Relaxed structures: Fd-3m CoCr2O4(100) on P4/nmm CaHI(001)

1 cell of CoCr2O4(100) on 2 of CaHI(001), with [01-1] along [110]; the film is strained by −3.4% and −3.4% in the plane and +4.2% along its normal. The learned potential PET-MAD placed the film on the substrate, for up to three pairs of terminations. DFT then relaxed up to 6 Å on each side of the interface, with the rest of the substrate held and the rest of the film rigid, and the same atoms of each slab alone.

The interface (12 Ca, 9 Co, 18 Cr, 12 H, 12 I and 36 O atoms), relaxed in r2SCAN+rVV10:
99
Lattice="4.0116 4.0116 0 -4.0116 4.0116 0 0 0 57.6" pbc="T T F"
I -2.003 4.011 6.509
I 2.009 4.011 6.509
Ca 0.002 2.004 8.101
Ca 0.002 6.016 8.101
H 2.004 2.005 9.314
H -4.01 4.011 9.314
H 0.002 4.011 9.314
H 2.004 6.017 9.314
Ca -2.006 4.012 10.526
Ca 2.006 4.012 10.526
I 0 2.006 12.098
I 0 6.017 12.098
I -2.006 4.012 15.283
I 2.006 4.012 15.283
Ca 0 2.006 16.854
Ca 0 6.017 16.854
H 0 0 18.069
H -2.006 2.006 18.069
H 2.006 2.006 18.069
H 0 4.012 18.069
Ca -2.006 4.012 19.284
Ca 2.006 4.012 19.284
I 0 2.006 20.855
I 0 6.017 20.855
I -2.006 4.012 24.04
I 2.006 4.012 24.04
Ca 0.004 2.004 25.587
Ca -0.008 6.043 25.645
H -0.004 0.045 26.84
H -1.99 2.009 26.844
H 1.986 2.021 26.833
H 0.005 4.008 26.844
Ca -1.966 4.006 28.02
Ca 1.943 4.042 28.151
I 0.052 1.88 29.455
I -0.044 6.149 29.502
O 1.713 4.186 31.037
O -1.477 3.806 31.414
Cr 0.242 3.377 31.667
Co 2.781 4.974 32.295
O 2.095 2.105 33.157
Cr -1.963 4.183 33.224
O 0.073 0.11 33.414
O 0.003 4.247 33.371
Cr -0.027 6.181 33.39
O -2.064 2.215 33.509
Co 1.102 3.09 34.456
O -2.065 4.145 35.3
O 0.057 6.268 35.314
Cr 0.02 0.195 35.466
Cr -1.994 2.197 35.475
O -0.051 2.129 35.648
O 2.085 4.253 35.646
Co -1.002 5.176 36.538
O -0.031 0.256 37.478
O -1.935 2.115 37.478
Cr 0.019 2.189 37.615
Cr 2.025 4.195 37.615
O 1.975 2.263 37.754
O 0.071 4.122 37.753
Co -2.99 3.191 38.697
O 0.093 2.24 39.642
O 1.952 4.143 39.64
Cr 2.026 2.188 39.778
Cr 0.019 4.194 39.777
O -1.914 4.246 39.915
O -0.054 6.149 39.915
Co -0.985 1.186 40.859
O 2.077 2.115 41.802
O -0.031 4.267 41.802
Cr -1.986 4.195 41.94
Cr 0.019 6.2 41.94
O 0.071 0.11 42.077
O -2.036 2.263 42.078
Co 1.022 3.191 43.021
O -2.06 4.143 43.964
O 0.093 6.251 43.966
Cr 0.019 0.182 44.101
Cr -1.986 2.188 44.103
O -0.054 2.137 44.239
O 2.098 4.246 44.239
Co -1.043 5.254 45.178
O -0.044 0.244 46.124
O -1.924 2.106 46.143
Cr 0.034 2.18 46.276
O 0.089 4.154 46.326
Cr 2.041 4.171 46.257
O 1.944 2.281 46.441
Co -3.085 3.128 47.361
Cr -0.068 4.307 48.215
O 0.031 2.34 48.276
O 1.885 4.183 48.426
O -1.95 4.208 48.553
O -0.158 6.125 48.601
Cr 1.951 2.249 48.744
Co -1.313 1.569 49.477
Cr -2.229 4.111 50.504
O 1.52 1.823 50.557
O -1.89 2.49 50.975

The strained slab of Fd-3m CoCr2O4(100) alone (9 Co, 18 Cr and 36 O atoms), relaxed in r2SCAN+rVV10:
63
Lattice="4.0116 4.0116 0 -4.0116 4.0116 0 0 0 33.6" pbc="T T F"
O 1.986 4.158 7.064
O -1.079 3.153 7.466
Cr 0.704 3.245 7.817
Co -1.059 1.257 8.097
O -1.912 6.09 8.976
Cr -1.869 4.07 9.136
O 0.114 0.122 9.301
O 0.069 4.253 9.338
Cr -0.003 6.19 9.342
O -2.082 2.186 9.525
Co 1.197 3.073 10.406
O -2.028 4.176 11.203
O 0.063 6.3 11.264
Cr 0.053 0.229 11.373
Cr -1.976 2.216 11.438
O -0.02 2.157 11.584
O 2.119 4.272 11.596
Co -0.973 5.183 12.481
O 0.009 0.272 13.421
O -1.895 2.132 13.421
Cr 0.059 2.205 13.558
Cr 2.065 4.211 13.558
O 2.015 2.279 13.697
O 0.111 4.138 13.696
Co -2.95 3.207 14.64
O 0.133 2.256 15.585
O 1.992 4.16 15.583
Cr 2.065 2.205 15.721
Cr 0.059 4.21 15.72
O -1.874 4.262 15.858
O -0.014 6.165 15.858
Co -0.945 1.202 16.802
O 2.116 2.132 17.745
O 0.009 4.284 17.745
Cr -1.946 4.211 17.883
Cr 0.059 6.217 17.883
O 0.111 0.127 18.02
O -1.996 2.279 18.021
Co 1.062 3.207 18.964
O -2.02 4.16 19.907
O 0.133 6.268 19.909
Cr 0.059 0.199 20.044
Cr -1.946 2.205 20.046
O -0.014 2.153 20.182
O 2.138 4.262 20.182
Co -1.003 5.271 21.121
O -0.004 0.26 22.067
O -1.884 2.122 22.086
Cr 0.074 2.196 22.219
Cr 2.081 4.188 22.2
O 0.129 4.17 22.269
O 1.984 2.297 22.384
Co -3.045 3.145 23.304
O 0.071 2.357 24.219
Cr -0.029 4.324 24.158
O 1.925 4.199 24.369
O -1.91 4.225 24.496
O -0.118 6.141 24.544
Cr 1.991 2.265 24.687
Co -1.273 1.585 25.42
Cr -2.189 4.127 26.447
O 1.56 1.839 26.5
O -1.85 2.506 26.918

The interface (12 Ca, 9 Co, 18 Cr, 12 H, 12 I and 36 O atoms), relaxed in r2SCAN+rVV10:
99
Lattice="4.0116 4.0116 0 -4.0116 4.0116 0 0 0 60.48" pbc="T T F"
I -2.003 4.011 7.772
I 2.009 4.011 7.772
Ca 0.002 2.004 9.365
Ca 0.002 6.016 9.365
H 2.004 2.005 10.577
H -4.01 4.011 10.578
H 0.002 4.011 10.578
H 2.004 6.017 10.577
Ca -2.006 4.012 11.789
Ca 2.006 4.012 11.789
I 0 2.006 13.361
I 0 6.017 13.361
I -2.006 4.012 16.546
I 2.006 4.012 16.546
Ca 0 2.006 18.118
Ca 0 6.017 18.118
H 0 0 19.333
H -2.006 2.006 19.333
H 2.006 2.006 19.333
H 0 4.012 19.333
Ca -2.006 4.012 20.547
Ca 2.006 4.012 20.547
I 0 2.006 22.119
I 0 6.017 22.119
I -2.006 4.012 25.304
I 2.006 4.012 25.304
Ca 0.017 2.021 26.916
Ca 0.028 6.021 26.87
H -1.988 2.018 28.11
H -3.972 4.009 28.125
H 0.03 4.047 28.125
H -1.955 6.023 28.133
Ca 2.069 4.012 29.32
Ca -1.98 4.038 29.401
I 0.009 2.075 30.85
I 0.144 5.962 30.867
O -2.243 4.273 32.708
O 2.576 3.375 33.124
Cr 0.396 7.377 33.4
Co -1.363 5.438 33.772
O -2.192 2.249 34.623
Cr 1.872 4.255 34.788
O -0.185 0.414 34.946
Cr -0.277 2.356 34.977
O -0.158 4.314 34.959
O 1.659 2.363 35.183
Co -3.093 3.259 36.049
O -0.205 2.461 36.904
O 1.72 4.351 36.862
Cr -0.211 4.415 37.025
Cr 1.767 2.391 37.093
O -2.158 4.446 37.245
O -0.284 6.344 37.235
Co -1.232 1.347 38.133
O 1.86 2.308 39.075
O -0.248 4.46 39.075
Cr -2.203 4.387 39.212
Cr -0.197 6.393 39.213
O -0.146 0.303 39.35
O -2.253 2.455 39.351
Co 0.805 3.384 40.294
O -2.276 4.336 41.237
O -0.124 6.444 41.239
Cr -0.198 0.375 41.374
Cr -2.203 2.381 41.376
O -0.271 2.33 41.512
O 1.881 4.438 41.512
Co -1.202 5.39 42.456
O -0.248 0.448 43.399
O -2.152 2.308 43.399
Cr -0.198 2.381 43.537
Cr 1.808 4.387 43.537
O 1.759 2.455 43.675
O -0.146 4.314 43.674
Co -3.206 3.384 44.618
O -0.124 2.432 45.563
O 1.735 4.336 45.561
Cr 1.809 2.381 45.7
Cr -0.198 4.386 45.699
O -2.13 4.438 45.836
O -0.271 6.341 45.836
Co -1.25 1.427 46.777
O 1.866 2.3 47.728
O -0.257 4.449 47.726
O -0.102 0.368 47.941
Cr -2.174 4.365 47.861
Cr -0.19 6.407 47.855
O -2.276 2.471 48.038
Co 0.692 3.276 48.95
O -0.21 6.555 49.798
Cr -0.229 0.497 49.855
O -2.329 4.331 50.111
O 1.88 4.373 50.094
O -0.42 2.32 50.269
Cr -2.348 2.36 50.267
Co -1.198 5.601 51.23
Cr 1.329 4.011 51.927
O 0.749 5.673 51.996
O 1.832 2.503 52.545

The strained slab of Fd-3m CoCr2O4(100) alone (9 Co, 18 Cr and 36 O atoms), relaxed in r2SCAN+rVV10:
63
Lattice="4.0116 4.0116 0 -4.0116 4.0116 0 0 0 33.6" pbc="T T F"
O -2.204 4.335 7.07
O 2.755 3.333 7.47
Cr 0.527 7.431 7.822
Co -1.237 5.449 8.1
O -2.094 2.262 8.975
Cr 1.962 4.252 9.138
O -0.112 0.421 9.342
Cr -0.184 2.36 9.343
O -0.065 4.316 9.305
O 1.748 2.367 9.525
Co -2.996 3.254 10.408
O 1.801 4.359 11.205
O -0.119 2.47 11.265
Cr 1.854 2.398 11.44
Cr -0.128 4.423 11.374
O -2.074 4.454 11.597
O -0.2 6.349 11.585
Co -1.153 1.352 12.482
O 1.935 2.314 13.422
O -0.173 4.466 13.422
Cr -2.128 4.393 13.56
Cr -0.122 6.399 13.56
O -0.071 0.308 13.697
O -2.178 2.461 13.698
Co 0.881 3.389 14.641
O -2.201 4.342 15.584
O -0.049 6.449 15.586
Cr -0.122 0.38 15.722
Cr -2.128 2.387 15.723
O -0.195 2.335 15.859
O 1.957 4.444 15.859
Co -1.127 5.396 16.803
O -0.172 0.454 17.746
O -2.077 2.314 17.747
Cr -0.122 2.387 17.884
Cr 1.884 4.393 17.884
O 1.834 2.461 18.022
O -0.071 4.32 18.021
Co -3.131 3.389 18.965
O -0.049 2.438 19.91
O 1.81 4.342 19.909
Cr 1.884 2.387 20.047
Cr -0.122 4.392 20.046
O -2.055 4.444 20.183
O -0.196 6.347 20.183
Co -1.175 1.433 21.124
O 1.941 2.306 22.075
O -0.182 4.455 22.073
Cr -2.099 4.371 22.208
Cr -0.115 6.412 22.202
O -0.027 0.374 22.289
O -2.201 2.477 22.386
Co 0.768 3.281 23.297
O -0.135 6.561 24.145
Cr -0.154 0.502 24.202
O 1.955 4.378 24.441
O -2.254 4.337 24.458
O -0.345 2.326 24.616
Cr -2.273 2.365 24.614
Co -1.122 5.606 25.577
Cr 1.405 4.017 26.274
O 0.824 5.678 26.343
O 1.907 2.509 26.892
